Relaxed structures: Pbcn MgTe2O5(010) on I4/mcm BaTe2(100)

3 cells of MgTe2O5(010) on 2 of BaTe2(100), with [100] along [010]; the film is strained by +0.4% and −0.1% in the plane and −0.5% along its normal. The learned potential PET-MAD placed the film on the substrate, for up to three pairs of terminations. DFT then relaxed up to 6 Å on each side of the interface, with the rest of the substrate held and the rest of the film rigid, and the same atoms of each slab alone.

The interface (28 Ba, 24 Mg, 120 O and 104 Te atoms), relaxed in r2SCAN+rVV10:
276
Lattice="7.2063 0 0 0 17.8812 0 0 0 60.48" pbc="T T F"
Te 2.488 0.007 7.466
Te 4.719 4.472 7.463
Te 2.488 8.947 7.466
Te 4.719 13.412 7.463
Ba 0 2.237 8.618
Ba 0.005 6.707 8.614
Ba 0 11.178 8.618
Ba 0.005 15.647 8.614
Te 4.51 -0.001 9.373
Te 2.7 4.472 9.37
Te 4.51 8.939 9.373
Te 2.7 13.412 9.37
Te 0.953 -0.001 11.116
Te 6.254 4.476 11.117
Te 0.953 8.94 11.116
Te 6.254 13.417 11.117
Ba 3.601 2.234 12.088
Ba 3.602 6.705 12.089
Ba 3.601 11.175 12.088
Ba 3.602 15.646 12.089
Te 6.219 0 13.104
Te 0.987 4.47 13.104
Te 6.219 8.941 13.104
Te 0.987 13.411 13.104
Te 2.616 0 14.732
Te 4.59 4.47 14.732
Te 2.616 8.941 14.732
Te 4.59 13.411 14.732
Ba 0 2.235 15.72
Ba 0 6.706 15.72
Ba 0 11.176 15.72
Ba 0 15.646 15.72
Te 4.59 0 16.707
Te 2.616 4.47 16.707
Te 4.59 8.941 16.707
Te 2.616 13.411 16.707
Te 0.987 0 18.336
Te 6.219 4.47 18.336
Te 0.987 8.941 18.336
Te 6.219 13.411 18.336
Ba 3.603 2.235 19.323
Ba 3.603 6.706 19.323
Ba 3.603 11.176 19.323
Ba 3.603 15.646 19.323
Te 6.219 0 20.31
Te 0.987 4.47 20.31
Te 6.219 8.941 20.31
Te 0.987 13.411 20.31
Te 2.616 0 21.939
Te 4.59 4.47 21.939
Te 2.616 8.941 21.939
Te 4.59 13.411 21.939
Ba 0 2.235 22.926
Ba 0 6.706 22.926
Ba 0 11.176 22.926
Ba 0 15.646 22.926
Te 4.59 0 23.913
Te 2.616 4.47 23.913
Te 4.59 8.941 23.913
Te 2.616 13.411 23.913
Te 0.987 0 25.542
Te 6.219 4.47 25.542
Te 0.987 8.941 25.542
Te 6.219 13.411 25.542
Ba 3.552 11.181 26.402
Ba 3.592 6.722 26.549
Ba 3.571 15.688 26.607
Ba 3.562 2.182 26.662
Te 6.206 9.065 27.492
Te 0.965 13.467 27.537
Te 0.899 4.467 27.615
Te 6.374 17.857 27.7
Te 2.551 9.09 28.979
Te 4.559 13.214 28.99
Te 4.692 4.538 29.313
Te 1.985 17.67 29.351
Ba 7.117 6.983 29.995
Ba 0.041 11.224 30.015
Te 4.571 0.024 30.455
Ba 0.018 2.358 30.56
Ba 6.904 15.199 30.586
Te 4.614 9.098 30.794
Te 2.659 5.309 31.049
Te 2.823 13.163 31.132
O 6.217 13.14 32.533
O 6.362 6.973 32.61
O 6.29 1.285 32.836
O 1.372 2.599 33.026
O 1.255 8.708 32.98
Mg 4.641 11.899 33.083
O 0.984 14.9 33.05
Mg 4.846 5.771 33.214
Mg 4.795 17.797 33.222
O 3.861 15.942 33.363
O 4.151 3.853 33.623
O 3.884 10.053 33.565
Te 2.328 4.091 33.89
Te 0.271 13.218 33.949
Te 0.416 7.172 33.999
Te 2.106 10.144 34.004
Te 2.151 16.188 33.988
Te 0.374 1.259 34.183
O 3.39 0.491 34.515
O 3.468 6.435 34.487
O 6.139 11.451 34.489
O 3.33 12.521 34.474
O 6.262 5.398 34.621
O 6.162 17.337 34.631
O 6.812 8.251 35.3
O 6.744 14.186 35.372
O 6.855 2.4 35.476
O 2.393 3.09 35.553
O 2.301 9.145 35.578
O 2.308 15.169 35.555
Te 5.618 10.352 35.938
Te 3.698 1.429 36.102
Te 5.65 4.355 36.055
Te 3.726 7.336 36.098
Te 3.692 13.329 36.094
Te 5.583 16.282 36.075
O 2.11 6.933 36.948
O 4.646 11.745 36.943
O 2.118 0.991 36.996
O 4.699 5.834 37.019
O 7.165 10.504 36.961
O 2.092 12.929 36.968
O 4.66 17.7 37.047
Mg 1.019 2.782 37.121
O 7.175 4.531 37.09
Mg 0.982 8.716 37.077
Mg 0.985 14.682 37.085
O 7.153 16.425 37.051
O 4.657 2.774 38.343
Mg 1.054 5.757 38.316
O 4.657 8.734 38.343
Mg 1.054 11.717 38.316
O 4.657 14.695 38.343
Mg 1.054 17.677 38.316
O 0.007 1.548 38.422
O 2.096 3.999 38.423
O 0.007 7.509 38.422
O 2.096 9.959 38.423
O 0.007 13.469 38.422
O 2.096 15.919 38.423
Te 5.621 1.319 39.35
Te 3.69 4.224 39.347
Te 5.621 7.279 39.35
Te 3.69 10.185 39.347
Te 5.621 13.24 39.35
Te 3.69 16.145 39.347
O 2.438 0.183 39.882
O 6.877 5.364 39.88
O 2.438 6.144 39.882
O 6.877 11.325 39.88
O 2.438 12.104 39.882
O 6.877 17.285 39.88
O 6.024 2.422 40.812
O 3.297 3.119 40.809
O 6.024 8.382 40.812
O 3.297 9.079 40.809
O 6.024 14.342 40.812
O 3.297 15.04 40.809
Te 1.997 1.27 41.349
Te 0.108 4.279 41.349
Te 1.997 7.23 41.349
Te 0.108 10.239 41.349
Te 1.997 13.191 41.349
Te 0.108 16.2 41.349
O 5.711 4.598 42.25
O 5.711 10.558 42.25
O 5.711 16.518 42.25
O 3.598 0.948 42.255
O 1.053 5.756 42.335
O 3.598 6.908 42.255
O 1.053 11.717 42.335
O 3.598 12.869 42.255
O 1.053 17.677 42.335
Mg 4.656 2.771 42.39
Mg 4.656 8.732 42.39
Mg 4.656 14.692 42.39
O 1.044 2.776 43.619
Mg 4.658 5.752 43.566
O 1.044 8.736 43.619
Mg 4.658 11.712 43.566
O 1.044 14.697 43.619
Mg 4.658 17.673 43.566
O 5.708 1.619 43.706
O 3.6 3.924 43.706
O 5.708 7.579 43.706
O 3.6 9.884 43.706
O 5.708 13.54 43.706
O 3.6 15.845 43.706
Te 0.106 1.301 44.61
Te 1.995 4.252 44.604
Te 0.106 7.262 44.61
Te 1.995 10.212 44.604
Te 0.106 13.222 44.61
Te 1.995 16.173 44.604
O 6.025 5.397 45.14
O 6.025 11.357 45.14
O 6.025 17.317 45.14
O 3.298 0.132 45.151
O 3.298 6.092 45.151
O 3.298 12.053 45.151
O 6.867 2.382 46.08
O 2.424 3.165 46.074
O 6.867 8.342 46.08
O 2.424 9.125 46.074
O 6.867 14.303 46.08
O 2.424 15.086 46.074
Te 3.691 1.251 46.604
Te 5.621 4.305 46.609
Te 3.691 7.212 46.604
Te 5.621 10.265 46.609
Te 3.691 13.172 46.604
Te 5.621 16.226 46.609
O 2.101 1.02 47.535
O 0.008 4.531 47.534
O 2.101 6.981 47.535
O 0.008 10.492 47.534
O 2.101 12.941 47.535
O 0.008 16.452 47.534
Mg 1.049 2.774 47.641
O 4.665 5.767 47.611
Mg 1.049 8.734 47.641
O 4.665 11.728 47.611
Mg 1.049 14.695 47.641
O 4.665 17.688 47.611
O 7.191 1.54 48.928
O 4.654 2.772 48.941
O 2.115 4.002 48.934
Mg 1.054 5.755 48.875
O 7.191 7.501 48.928
O 4.654 8.732 48.941
O 2.115 9.962 48.934
Mg 1.054 11.716 48.875
O 7.191 13.461 48.928
O 4.654 14.693 48.941
O 2.115 15.923 48.934
Mg 1.054 17.676 48.875
Te 5.611 1.254 49.872
Te 3.701 4.286 49.872
Te 5.611 7.214 49.872
Te 3.701 10.246 49.872
Te 5.611 13.174 49.872
Te 3.701 16.206 49.872
O 2.44 0.23 50.476
O 6.871 5.319 50.476
O 2.44 6.19 50.476
O 6.871 11.279 50.476
O 2.44 12.151 50.476
O 6.871 17.24 50.476
O 6.067 2.227 51.409
O 3.255 3.321 51.415
O 6.067 8.188 51.409
O 3.255 9.281 51.415
O 6.067 14.148 51.409
O 3.255 15.241 51.415
Te 1.975 1.239 52.016
Te 0.139 4.304 52.011
Te 1.975 7.2 52.016
Te 0.139 10.264 52.011
Te 1.975 13.16 52.016
Te 0.139 16.225 52.011
Mg 4.662 2.768 52.677
Mg 4.662 8.729 52.677
Mg 4.662 14.689 52.677
O 3.534 1.2 53.018
O 5.796 4.332 53.028
O 1.056 5.75 52.972
O 3.534 7.16 53.018
O 5.796 10.293 53.028
O 1.056 11.711 52.972
O 3.534 13.12 53.018
O 5.796 16.253 53.028
O 1.056 17.671 52.972

The strained slab of Pbcn MgTe2O5(010) alone (24 Mg, 120 O and 48 Te atoms), relaxed in r2SCAN+rVV10:
192
Lattice="7.2063 0 0 0 17.8812 0 0 0 33.6" pbc="T T F"
O 5.788 1.386 6.753
O 1.048 2.796 6.797
O 3.521 4.2 6.757
O 5.788 7.347 6.753
O 1.048 8.757 6.797
O 3.52 10.16 6.756
O 5.788 13.307 6.753
O 1.048 14.717 6.797
O 3.52 16.12 6.756
Mg 4.655 5.773 7.102
Mg 4.654 11.734 7.101
Mg 4.654 17.694 7.102
Te 0.132 1.359 7.753
Te 1.968 4.233 7.752
Te 0.131 7.32 7.753
Te 1.968 10.193 7.751
Te 0.131 13.28 7.753
Te 1.968 16.153 7.752
O 3.248 0.358 8.382
O 6.06 5.232 8.383
O 3.248 6.319 8.382
O 6.06 11.192 8.383
O 3.248 12.279 8.381
O 6.06 17.152 8.383
O 6.864 2.36 9.284
O 2.434 3.233 9.284
O 6.863 8.32 9.284
O 2.434 9.193 9.284
O 6.864 14.281 9.284
O 2.434 15.154 9.284
Te 3.7 1.322 9.913
Te 5.603 4.268 9.913
Te 3.7 7.282 9.913
Te 5.603 10.229 9.913
Te 3.7 13.242 9.913
Te 5.603 16.189 9.913
O 2.119 1.044 10.843
O 7.181 4.545 10.847
O 4.652 5.777 10.844
O 2.119 7.004 10.843
O 7.181 10.506 10.847
O 4.652 11.737 10.844
O 2.119 12.965 10.843
O 7.181 16.466 10.847
O 4.652 17.698 10.844
Mg 1.046 2.795 10.897
Mg 1.046 8.755 10.897
Mg 1.046 14.715 10.897
Mg 1.049 5.776 12.138
Mg 1.049 11.736 12.138
Mg 1.049 17.697 12.138
O 0.002 1.568 12.245
O 4.653 2.793 12.165
O 2.091 4.018 12.246
O 0.002 7.529 12.245
O 4.653 8.754 12.165
O 2.091 9.979 12.246
O 0.002 13.489 12.245
O 4.653 14.714 12.165
O 2.091 15.939 12.246
Te 5.617 1.338 13.172
Te 3.685 4.244 13.169
Te 5.617 7.299 13.172
Te 3.685 10.204 13.169
Te 5.617 13.259 13.172
Te 3.685 16.165 13.169
O 2.433 0.203 13.704
O 6.872 5.384 13.703
O 2.433 6.163 13.704
O 6.872 11.344 13.703
O 2.433 12.124 13.704
O 6.872 17.305 13.703
O 6.019 2.441 14.635
O 3.293 3.138 14.632
O 6.019 8.402 14.635
O 3.293 9.099 14.632
O 6.019 14.362 14.635
O 3.293 15.059 14.632
Te 1.993 1.289 15.172
Te 0.104 4.298 15.172
Te 1.993 7.25 15.172
Te 0.104 10.259 15.172
Te 1.993 13.21 15.172
Te 0.104 16.219 15.172
O 3.594 0.967 16.078
O 5.707 4.617 16.073
O 3.594 6.928 16.078
O 5.707 10.577 16.073
O 3.594 12.888 16.078
O 5.707 16.538 16.073
Mg 4.652 2.791 16.213
O 1.049 5.776 16.158
Mg 4.652 8.751 16.213
O 1.049 11.736 16.158
Mg 4.652 14.712 16.213
O 1.049 17.697 16.158
O 1.04 2.795 17.442
Mg 4.653 5.771 17.389
O 1.04 8.756 17.442
Mg 4.653 11.732 17.389
O 1.04 14.716 17.442
Mg 4.653 17.692 17.389
O 5.704 1.638 17.529
O 3.596 3.944 17.529
O 5.704 7.599 17.529
O 3.596 9.904 17.529
O 5.704 13.559 17.529
O 3.596 15.864 17.529
Te 0.102 1.321 18.433
Te 1.991 4.271 18.426
Te 0.102 7.281 18.433
Te 1.991 10.232 18.426
Te 0.102 13.242 18.433
Te 1.991 16.192 18.426
O 3.293 0.151 18.974
O 6.021 5.416 18.963
O 3.293 6.112 18.974
O 6.021 11.377 18.963
O 3.293 12.072 18.974
O 6.021 17.337 18.963
O 6.862 2.401 19.903
O 2.42 3.184 19.897
O 6.862 8.362 19.903
O 2.42 9.145 19.897
O 6.862 14.322 19.903
O 2.42 15.105 19.897
Te 3.687 1.271 20.427
Te 5.617 4.325 20.431
Te 3.687 7.231 20.427
Te 5.617 10.285 20.431
Te 3.687 13.191 20.427
Te 5.617 16.245 20.431
O 2.097 1.04 21.358
O 0.004 4.551 21.356
O 4.66 5.787 21.434
O 2.097 7 21.358
O 0.004 10.511 21.356
O 4.66 11.747 21.434
O 2.097 12.961 21.358
O 0.004 16.472 21.356
O 4.66 17.707 21.434
Mg 1.045 2.793 21.464
Mg 1.045 8.754 21.464
Mg 1.045 14.714 21.464
Mg 1.049 5.775 22.698
Mg 1.049 11.735 22.698
Mg 1.049 17.696 22.698
O 7.186 1.56 22.75
O 4.649 2.791 22.764
O 2.111 4.021 22.757
O 7.186 7.52 22.75
O 4.649 8.752 22.764
O 2.111 9.982 22.757
O 7.186 13.481 22.75
O 4.649 14.712 22.764
O 2.111 15.942 22.757
Te 5.606 1.273 23.695
Te 3.697 4.305 23.695
Te 5.606 7.234 23.695
Te 3.697 10.266 23.695
Te 5.606 13.194 23.695
Te 3.697 16.226 23.695
O 2.436 0.249 24.298
O 6.866 5.338 24.299
O 2.436 6.21 24.298
O 6.866 11.299 24.299
O 2.436 12.17 24.298
O 6.866 17.259 24.299
O 6.063 2.247 25.231
O 3.25 3.34 25.238
O 6.063 8.207 25.231
O 3.25 9.3 25.238
O 6.063 14.168 25.231
O 3.25 15.261 25.238
Te 1.971 1.259 25.839
Te 0.134 4.323 25.833
Te 1.971 7.219 25.839
Te 0.134 10.284 25.833
Te 1.971 13.18 25.839
Te 0.134 16.244 25.833
Mg 4.657 2.788 26.5
Mg 4.657 8.748 26.5
Mg 4.657 14.709 26.5
O 3.53 1.219 26.841
O 1.052 5.77 26.795
O 3.53 7.179 26.841
O 1.052 11.73 26.795
O 3.53 13.14 26.841
O 1.052 17.691 26.795
O 5.792 4.352 26.851
O 5.792 10.312 26.851
O 5.792 16.273 26.851
